Relaxed structures from a DFT study of ClF3 adsorbed on fluorinated monoclinic ZrO2(-111), with 18.0 F per nm²

They can include metastable forms and reference structures, such as a clean host or a free molecule. Learned potentials proposed many of the starting structures, and made any amorphous part.

A slab (ClF51O48Zr36), relaxed in r2SCAN+rVV10 with the first 48 atoms held:
136
Lattice="11.9703 0 0 -4.9808 11.1149 0 0 0 32" pbc="T T F"
F 9.416 1.998 5.005
F 3.769 5.708 5.004
F -1.879 9.416 5
F 6.556 1.361 5.582
F 0.907 5.067 5.582
F 7.224 8.771 5.582
F 2.499 2.95 5.812
F 8.819 6.657 5.812
F 3.168 10.36 5.813
F -0.054 2.424 5.918
F 6.268 6.127 5.92
F 0.618 9.832 5.919
F 1.662 0.015 6.116
F 7.983 3.722 6.116
F 2.332 7.427 6.116
F 10.669 0.321 6.457
F 5.018 4.027 6.457
F -0.633 7.733 6.457
Zr 9.733 2.516 6.792
Zr 4.082 6.221 6.792
Zr -1.568 9.925 6.79
O 4.276 0.652 6.855
O -1.375 4.358 6.854
O 4.945 8.062 6.856
Zr 6.382 0.217 7.083
Zr 0.731 3.923 7.081
Zr 7.05 7.628 7.082
Zr 3.832 2.529 7.253
Zr -1.818 6.235 7.253
Zr 4.502 9.94 7.253
F 8.421 0.907 7.529
F 2.77 4.612 7.528
F -2.88 8.319 7.529
Zr 0.495 0.382 7.725
Zr 6.815 4.087 7.724
Zr 1.165 7.793 7.724
F 1.828 2.098 7.913
F 8.149 5.802 7.914
F 2.499 9.507 7.915
O 5.924 2.207 7.965
O 0.273 5.912 7.965
O 6.593 9.617 7.966
O -0.662 2.122 8.224
O 5.658 5.827 8.225
O 0.008 9.533 8.225
O 8.57 3.279 8.473
O 2.92 6.984 8.473
O -2.73 10.69 8.473
O 3.853 2.959 9.201
O -1.799 6.675 9.192
O 4.52 10.376 9.214
O 6.67 0.248 9.547
O 1.008 3.943 9.509
O 7.318 7.657 9.519
O 0.223 0.292 9.845
O 6.549 3.991 9.84
O 0.893 7.702 9.838
Zr -0.089 5.721 10.12
Zr 5.55 2.028 10.15
Zr 6.213 9.443 10.163
O 4.248 0.466 10.309
Zr -0.278 2.368 10.332
O -1.407 4.17 10.287
Zr 6.034 6.07 10.315
O 4.92 7.868 10.332
Zr 0.395 9.786 10.342
Zr 8.614 3.545 10.532
O 4.067 5.44 10.531
Zr 2.949 7.232 10.532
Zr -2.691 10.95 10.545
O 9.722 1.741 10.569
O -1.566 9.149 10.574
Zr -2.874 7.59 10.737
Zr 8.453 0.163 10.792
Zr 2.79 3.878 10.759
O 1.788 1.907 11.029
O 8.082 5.619 11.033
O 2.46 9.303 11.043
O 7.328 1.964 11.409
O 1.66 5.652 11.361
O -3.967 9.373 11.367
O 4.504 2.959 11.699
O -1.18 6.621 11.67
O 5.137 10.322 11.741
O -0.235 2.686 12.384
O 6.03 6.271 12.401
O 0.457 10.116 12.402
O 8.963 3.812 12.649
O 3.292 7.395 12.637
O 2.636 0.075 12.678
O 2.398 3.709 12.912
O -3.245 7.386 12.878
F 0.821 7.538 12.939
F 0.167 0.131 12.961
O 3.079 11.082 12.971
Zr 1.497 1.836 13.122
Zr 7.819 5.531 13.139
Zr 2.174 9.218 13.127
F 6.496 3.776 13.203
F -0.103 5.008 13.361
F 6.307 8.639 13.356
F 5.531 1.384 13.466
Zr -1.171 7.063 13.615
Zr 7.689 1.967 13.685
Zr 4.433 3.377 13.717
Zr 1.944 5.721 13.772
Zr -3.628 9.385 13.769
Zr 5.232 10.776 13.77
O 9.757 1.573 13.852
O -1.51 8.963 13.901
O 4.026 5.293 14.038
Zr 4.909 7.083 14.027
Zr -1.403 3.42 14.105
Zr -0.716 10.831 14.133
F 4.042 9.117 14.222
F 3.225 1.847 14.442
F -2.366 5.57 14.433
F 0.315 2.155 14.745
F 6.671 6.003 14.764
F 1.062 9.629 14.765
F 8.466 3.41 14.974
F 2.713 7.226 14.97
F 6.777 10.242 15.034
F -2.758 10.774 15.033
F 0.187 6.678 15.054
F 7.255 1.075 15.29
F 1.785 4.563 15.278
F -3.645 8.171 15.259
F 5.391 3.184 15.372
F 4.511 10.915 15.769
F 4.602 0.19 15.928
F -1.047 3.914 15.892
F 5.222 7.728 15.892
Cl 4.301 9.404 17.108
F 3.645 10.542 18.026
F 4.084 8.253 18.241

A slab (ClF51O48Zr36), relaxed in r2SCAN+rVV10 with the first 48 atoms held:
136
Lattice="11.9703 0 0 -4.9808 11.1149 0 0 0 32" pbc="T T F"
F 9.416 1.998 5.005
F 3.769 5.708 5.004
F -1.879 9.416 5
F 6.556 1.361 5.582
F 0.907 5.067 5.582
F 7.224 8.771 5.582
F 2.499 2.95 5.812
F 8.819 6.657 5.812
F 3.168 10.36 5.813
F -0.054 2.424 5.918
F 6.268 6.127 5.92
F 0.618 9.832 5.919
F 1.662 0.015 6.116
F 7.983 3.722 6.116
F 2.332 7.427 6.116
F 10.669 0.321 6.457
F 5.018 4.027 6.457
F -0.633 7.733 6.457
Zr 9.733 2.516 6.792
Zr 4.082 6.221 6.792
Zr -1.568 9.925 6.79
O 4.276 0.652 6.855
O -1.375 4.358 6.854
O 4.945 8.062 6.856
Zr 6.382 0.217 7.083
Zr 0.731 3.923 7.081
Zr 7.05 7.628 7.082
Zr 3.832 2.529 7.253
Zr -1.818 6.235 7.253
Zr 4.502 9.94 7.253
F 8.421 0.907 7.529
F 2.77 4.612 7.528
F -2.88 8.319 7.529
Zr 0.495 0.382 7.725
Zr 6.815 4.087 7.724
Zr 1.165 7.793 7.724
F 1.828 2.098 7.913
F 8.149 5.802 7.914
F 2.499 9.507 7.915
O 5.924 2.207 7.965
O 0.273 5.912 7.965
O 6.593 9.617 7.966
O -0.662 2.122 8.224
O 5.658 5.827 8.225
O 0.008 9.533 8.225
O 8.57 3.279 8.473
O 2.92 6.984 8.473
O -2.73 10.69 8.473
O 3.852 2.956 9.203
O -1.795 6.676 9.191
O 4.519 10.375 9.215
O 1.008 3.946 9.516
O 7.319 7.658 9.516
O 6.672 0.252 9.551
O 0.22 0.291 9.844
O 6.55 3.987 9.841
O 0.895 7.701 9.841
Zr -0.087 5.724 10.124
Zr 5.542 2.03 10.153
Zr 6.216 9.439 10.16
O 4.247 0.465 10.311
Zr -0.278 2.367 10.333
O -1.408 4.17 10.29
Zr 6.033 6.068 10.319
O 4.922 7.868 10.324
Zr 0.396 9.786 10.347
Zr 8.618 3.546 10.522
O 4.064 5.441 10.529
Zr 2.952 7.237 10.538
Zr -2.693 10.948 10.543
O 9.72 1.737 10.567
O -1.565 9.15 10.575
Zr -2.872 7.591 10.733
Zr 8.453 0.152 10.789
Zr 2.793 3.878 10.766
O 1.789 1.903 11.025
O 8.095 5.616 11.018
O 2.456 9.308 11.046
O 7.329 1.961 11.419
O 1.662 5.657 11.374
O -3.97 9.371 11.364
O 4.512 2.963 11.705
O -1.186 6.618 11.669
O 5.129 10.309 11.745
O -0.227 2.697 12.379
O 6.032 6.254 12.394
O 0.46 10.116 12.408
O 3.3 7.431 12.635
O 2.637 0.074 12.672
O 8.925 3.782 12.656
F 0.165 0.127 12.944
O 2.395 3.7 12.909
O -3.252 7.39 12.874
F 0.804 7.54 12.943
O 3.071 11.076 12.985
Zr 1.496 1.832 13.119
Zr 7.806 5.538 13.12
Zr 2.18 9.198 13.143
F 6.492 3.769 13.259
F -0.118 5.008 13.356
F 6.288 8.637 13.367
F 5.548 1.395 13.486
Zr 7.722 1.979 13.617
Zr -1.187 7.062 13.62
Zr 4.424 3.389 13.736
O 9.769 1.568 13.768
Zr 1.931 5.724 13.76
Zr -3.631 9.386 13.773
Zr 5.234 10.763 13.764
O -1.514 8.967 13.898
O 3.999 5.305 14.028
Zr -1.398 3.414 14.109
Zr 4.906 7.094 14.088
Zr -0.718 10.835 14.117
F 4.023 9.156 14.314
F 3.221 1.841 14.434
F -2.378 5.545 14.417
F 0.299 2.135 14.739
F 6.698 5.992 14.756
F 1.059 9.642 14.775
F 2.628 7.267 14.929
F 8.511 3.336 14.995
F 6.776 10.251 15.025
F -2.759 10.778 15.029
F 0.14 6.674 15.067
F 7.235 1.106 15.307
F 1.755 4.561 15.261
F -3.641 8.169 15.256
F 5.313 3.203 15.423
F 4.584 11.078 15.8
F 4.613 0.204 15.915
F -1.034 3.904 15.894
F 5.133 7.559 15.914
Cl 2.995 10.739 16.909
F 3.904 9.732 17.759
F 1.67 10.482 17.823

A slab (ClF51O48Zr36), relaxed in r2SCAN+rVV10 with the first 48 atoms held:
136
Lattice="11.9703 0 0 -4.9808 11.1149 0 0 0 32" pbc="T T F"
F 9.416 1.998 5.005
F 3.769 5.708 5.004
F -1.879 9.416 5
F 6.556 1.361 5.582
F 0.907 5.067 5.582
F 7.224 8.771 5.582
F 2.499 2.95 5.812
F 8.819 6.657 5.812
F 3.168 10.36 5.813
F -0.054 2.424 5.918
F 6.268 6.127 5.92
F 0.618 9.832 5.919
F 1.662 0.015 6.116
F 7.983 3.722 6.116
F 2.332 7.427 6.116
F 10.669 0.321 6.457
F 5.018 4.027 6.457
F -0.633 7.733 6.457
Zr 9.733 2.516 6.792
Zr 4.082 6.221 6.792
Zr -1.568 9.925 6.79
O 4.276 0.652 6.855
O -1.375 4.358 6.854
O 4.945 8.062 6.856
Zr 6.382 0.217 7.083
Zr 0.731 3.923 7.081
Zr 7.05 7.628 7.082
Zr 3.832 2.529 7.253
Zr -1.818 6.235 7.253
Zr 4.502 9.94 7.253
F 8.421 0.907 7.529
F 2.77 4.612 7.528
F -2.88 8.319 7.529
Zr 0.495 0.382 7.725
Zr 6.815 4.087 7.724
Zr 1.165 7.793 7.724
F 1.828 2.098 7.913
F 8.149 5.802 7.914
F 2.499 9.507 7.915
O 5.924 2.207 7.965
O 0.273 5.912 7.965
O 6.593 9.617 7.966
O -0.662 2.122 8.224
O 5.658 5.827 8.225
O 0.008 9.533 8.225
O 8.57 3.279 8.473
O 2.92 6.984 8.473
O -2.73 10.69 8.473
O 3.856 2.958 9.196
O -1.8 6.677 9.192
O 4.52 10.378 9.217
O 6.671 0.243 9.543
O 1.005 3.94 9.498
O 7.316 7.663 9.52
O 0.223 0.292 9.845
O 6.546 3.989 9.839
O 0.894 7.703 9.836
Zr 5.566 2.018 10.133
Zr -0.095 5.721 10.117
Zr 6.206 9.447 10.167
O 4.252 0.466 10.312
Zr -0.282 2.365 10.329
O -1.404 4.168 10.28
Zr 6.036 6.072 10.319
O 4.916 7.869 10.331
Zr 0.393 9.78 10.338
Zr 8.61 3.546 10.54
O 4.07 5.435 10.543
Zr 2.949 7.23 10.532
Zr -2.691 10.951 10.543
O 9.727 1.743 10.571
O -1.572 9.151 10.567
Zr 2.773 3.881 10.738
Zr -2.879 7.593 10.738
Zr 8.452 0.172 10.806
O 1.786 1.91 11.031
O 8.079 5.624 11.027
O 2.464 9.3 11.045
O 1.658 5.651 11.345
O 7.335 1.959 11.401
O -3.969 9.378 11.373
O 4.484 2.944 11.675
O -1.175 6.627 11.669
O 5.133 10.331 11.752
O -0.232 2.677 12.389
O 6.042 6.308 12.402
O 0.438 10.065 12.399
O 9.012 3.854 12.633
O 3.296 7.379 12.65
O 2.645 0.083 12.677
O 2.41 3.716 12.898
O -3.24 7.39 12.879
F 0.839 7.515 12.948
F 0.164 0.142 12.963
F 6.508 3.808 12.993
O 3.058 11.086 12.974
Zr 1.51 1.84 13.131
Zr 7.836 5.533 13.143
Zr 2.178 9.217 13.122
F 5.527 1.316 13.364
F -0.087 5.006 13.362
F 6.298 8.653 13.365
Zr 4.482 3.371 13.631
Zr -1.155 7.06 13.615
Zr 7.596 1.971 13.773
Zr 1.96 5.704 13.783
Zr -3.642 9.388 13.772
Zr 5.216 10.797 13.78
O 9.698 1.587 13.89
O -1.528 8.953 13.931
Zr 4.918 7.077 14.028
Zr -1.413 3.414 14.073
O 4.064 5.254 14.054
Zr -0.721 10.81 14.121
F 4.037 9.121 14.234
F 3.277 1.884 14.434
F -2.354 5.586 14.445
F 0.32 2.151 14.743
F 6.664 5.954 14.763
F 1.05 9.598 14.76
F 8.389 3.47 14.94
F 2.762 7.175 14.998
F 6.777 10.262 15.032
F -2.761 10.801 15.022
F 5.757 3.025 15.107
F 0.204 6.671 15.058
F 7.283 0.933 15.31
F 1.789 4.543 15.283
F 8.283 8.177 15.262
F 4.543 10.906 15.802
F 4.623 0.218 15.9
F -1.099 3.875 15.88
F 5.267 7.732 15.884
Cl 4.386 9.395 17.133
F 3.759 10.526 18.082
F 4.211 8.238 18.271

A slab (ClF51O48Zr36), relaxed in r2SCAN+rVV10 with the first 48 atoms held:
136
Lattice="11.9703 0 0 -4.9808 11.1149 0 0 0 32" pbc="T T F"
F 9.416 1.998 5.005
F 3.769 5.708 5.004
F -1.879 9.416 5
F 6.556 1.361 5.582
F 0.907 5.067 5.582
F 7.224 8.771 5.582
F 2.499 2.95 5.812
F 8.819 6.657 5.812
F 3.168 10.36 5.813
F -0.054 2.424 5.918
F 6.268 6.127 5.92
F 0.618 9.832 5.919
F 1.662 0.015 6.116
F 7.983 3.722 6.116
F 2.332 7.427 6.116
F 10.669 0.321 6.457
F 5.018 4.027 6.457
F -0.633 7.733 6.457
Zr 9.733 2.516 6.792
Zr 4.082 6.221 6.792
Zr -1.568 9.925 6.79
O 4.276 0.652 6.855
O -1.375 4.358 6.854
O 4.945 8.062 6.856
Zr 6.382 0.217 7.083
Zr 0.731 3.923 7.081
Zr 7.05 7.628 7.082
Zr 3.832 2.529 7.253
Zr -1.818 6.235 7.253
Zr 4.502 9.94 7.253
F 8.421 0.907 7.529
F 2.77 4.612 7.528
F -2.88 8.319 7.529
Zr 0.495 0.382 7.725
Zr 6.815 4.087 7.724
Zr 1.165 7.793 7.724
F 1.828 2.098 7.913
F 8.149 5.802 7.914
F 2.499 9.507 7.915
O 5.924 2.207 7.965
O 0.273 5.912 7.965
O 6.593 9.617 7.966
O -0.662 2.122 8.224
O 5.658 5.827 8.225
O 0.008 9.533 8.225
O 8.57 3.279 8.473
O 2.92 6.984 8.473
O -2.73 10.69 8.473
O 3.839 2.934 9.231
O -1.8 6.627 9.207
O 4.509 10.373 9.199
O 6.631 0.272 9.537
O 7.328 7.647 9.512
O 1.033 3.935 9.574
O 0.214 0.272 9.833
O 6.542 3.997 9.844
O 0.894 7.678 9.836
Zr -0.069 5.706 10.127
Zr 6.185 9.444 10.148
Zr 5.525 2.038 10.191
Zr 6.031 6.062 10.314
O 4.923 7.861 10.274
Zr 0.374 9.768 10.327
O 4.239 0.45 10.375
Zr -0.274 2.344 10.353
O -1.376 4.158 10.351
O 4.064 5.451 10.442
O 9.707 1.738 10.517
Zr 8.61 3.534 10.537
Zr 2.971 7.255 10.543
O -1.619 9.116 10.502
Zr -2.703 10.927 10.511
Zr -2.884 7.557 10.728
Zr 8.422 0.187 10.756
Zr 2.824 3.874 10.833
O 2.406 9.344 10.983
O 1.777 1.827 11.071
O 8.105 5.612 11.051
O 7.316 1.993 11.401
O 1.688 5.678 11.42
O -4.026 9.337 11.397
O -1.12 6.671 11.691
O 5.131 10.34 11.707
O 4.454 2.947 11.792
O -0.331 2.424 12.422
O 6.103 6.357 12.414
O 0.313 9.855 12.394
O 9.001 3.792 12.63
O 3.49 7.758 12.613
O -2.392 10.98 12.646
O 2.201 3.554 12.893
O -3.19 7.402 12.909
O 3.016 11.105 12.878
F 6.422 3.873 13.06
O 3.802 5.353 13.088
F 0.942 7.432 13.067
Zr 2.163 9.25 13.109
Zr 1.449 1.668 13.176
Zr 7.85 5.487 13.165
F -4.905 11.098 13.182
F 5.585 1.081 13.265
F -0.137 4.862 13.261
Zr -1.103 7.068 13.621
F 6.181 8.751 13.592
Zr -3.624 9.375 13.609
Zr 1.877 5.502 13.696
Zr 5.01 10.742 13.745
Zr 7.473 1.972 13.801
Zr 4.342 3.555 13.813
O 9.575 1.561 14.039
Zr 4.885 6.937 14.007
Zr -1.47 3.326 14.071
O -1.608 8.911 14.144
Zr -0.741 10.775 14.104
F 3.352 1.753 14.274
F -2.292 5.582 14.405
F 3.756 9.332 14.573
F 7.023 6.396 14.746
F 0.394 2.34 14.778
F 0.988 9.592 14.758
F 8.211 3.604 14.879
F 2.87 6.849 14.911
F -3.074 10.983 14.874
F 5.761 2.683 15.022
F 0.245 6.371 15.046
F 2.652 4.233 15.139
F 5.066 5.105 15.062
F 7.42 0.774 15.286
F 8.05 8.613 15.436
F 5.969 10.634 15.423
F 4.414 0.064 15.94
F -1.254 3.811 15.896
F 5.143 7.674 15.924
Cl 6.716 8.229 17.111
F 7.942 8.684 18.077
F 5.73 7.918 18.345

A slab (ClF51O48Zr36), relaxed in r2SCAN+rVV10 with the first 48 atoms held:
136
Lattice="11.9703 0 0 -4.9808 11.1149 0 0 0 32" pbc="T T F"
F 9.416 1.998 5.005
F 3.769 5.708 5.004
F -1.879 9.416 5
F 6.556 1.361 5.582
F 0.907 5.067 5.582
F 7.224 8.771 5.582
F 2.499 2.95 5.812
F 8.819 6.657 5.812
F 3.168 10.36 5.813
F -0.054 2.424 5.918
F 6.268 6.127 5.92
F 0.618 9.832 5.919
F 1.662 0.015 6.116
F 7.983 3.722 6.116
F 2.332 7.427 6.116
F 10.669 0.321 6.457
F 5.018 4.027 6.457
F -0.633 7.733 6.457
Zr 9.733 2.516 6.792
Zr 4.082 6.221 6.792
Zr -1.568 9.925 6.79
O 4.276 0.652 6.855
O -1.375 4.358 6.854
O 4.945 8.062 6.856
Zr 6.382 0.217 7.083
Zr 0.731 3.923 7.081
Zr 7.05 7.628 7.082
Zr 3.832 2.529 7.253
Zr -1.818 6.235 7.253
Zr 4.502 9.94 7.253
F 8.421 0.907 7.529
F 2.77 4.612 7.528
F -2.88 8.319 7.529
Zr 0.495 0.382 7.725
Zr 6.815 4.087 7.724
Zr 1.165 7.793 7.724
F 1.828 2.098 7.913
F 8.149 5.802 7.914
F 2.499 9.507 7.915
O 5.924 2.207 7.965
O 0.273 5.912 7.965
O 6.593 9.617 7.966
O -0.662 2.122 8.224
O 5.658 5.827 8.225
O 0.008 9.533 8.225
O 8.57 3.279 8.473
O 2.92 6.984 8.473
O -2.73 10.69 8.473
O 3.851 2.964 9.198
O -1.799 6.671 9.198
O 4.521 10.373 9.202
O 6.658 0.241 9.517
O 1.004 3.946 9.511
O 7.325 7.652 9.513
O 0.223 0.289 9.84
O 6.544 3.992 9.839
O 0.894 7.7 9.839
Zr 5.556 2.02 10.127
Zr -0.093 5.724 10.124
Zr 6.228 9.43 10.128
O 4.253 0.461 10.312
Zr -0.285 2.362 10.337
O -1.399 4.166 10.307
Zr 6.035 6.066 10.336
O 4.923 7.872 10.316
Zr 0.387 9.772 10.341
Zr 8.607 3.541 10.542
Zr 2.955 7.246 10.544
Zr -2.693 10.951 10.545
O 9.719 1.735 10.565
O 4.069 5.442 10.561
O -1.578 9.146 10.568
Zr 2.768 3.885 10.748
Zr -2.881 7.587 10.749
Zr 8.419 0.175 10.755
O 1.777 1.909 11.034
O 8.097 5.613 11.033
O 2.451 9.316 11.04
O 7.32 1.956 11.375
O 1.667 5.664 11.366
O -3.978 9.369 11.367
O 4.474 2.94 11.679
O -1.173 6.636 11.681
O 5.15 10.349 11.69
O -0.257 2.618 12.406
O 6.06 6.311 12.405
O 0.423 10.033 12.409
O 2.668 0.088 12.658
O 8.991 3.792 12.652
O 3.334 7.485 12.656
O 2.397 3.697 12.903
O -3.25 7.392 12.9
O 3.073 11.098 12.912
F 0.182 0.103 12.967
F 6.499 3.801 12.968
F 0.847 7.509 12.968
Zr 1.511 1.82 13.145
Zr 7.831 5.518 13.145
Zr 2.182 9.224 13.157
F 5.538 1.286 13.347
F 6.232 8.671 13.336
F -0.097 4.979 13.356
Zr 4.487 3.368 13.625
Zr -1.158 7.067 13.624
Zr 5.174 10.779 13.631
Zr 7.588 1.973 13.784
Zr 1.943 5.682 13.802
Zr -3.701 9.376 13.799
O 9.693 1.54 14.014
O 4.046 5.249 14.022
O -1.593 8.948 14.003
Zr -1.416 3.383 14.098
Zr 4.909 7.087 14.09
Zr -0.742 10.795 14.104
F 3.293 1.88 14.432
F -2.35 5.576 14.43
F 3.997 9.269 14.409
F 0.337 2.17 14.757
F 6.665 5.883 14.757
F 1.008 9.582 14.762
F 8.384 3.459 14.962
F 2.74 7.177 14.968
F 6.557 10.299 15.04
F -2.891 10.858 14.974
F 5.817 2.958 15.067
F 0.187 6.641 15.063
F 7.358 0.833 15.273
F 1.776 4.525 15.295
F 8.123 8.206 15.289
F 4.563 0.2 15.888
F -1.099 3.887 15.889
F 5.242 7.599 15.884
F 9.615 0.228 16.571
F 3.322 9.542 17.142
Cl 4.852 10.122 17.645
F 6.344 10.843 18.032
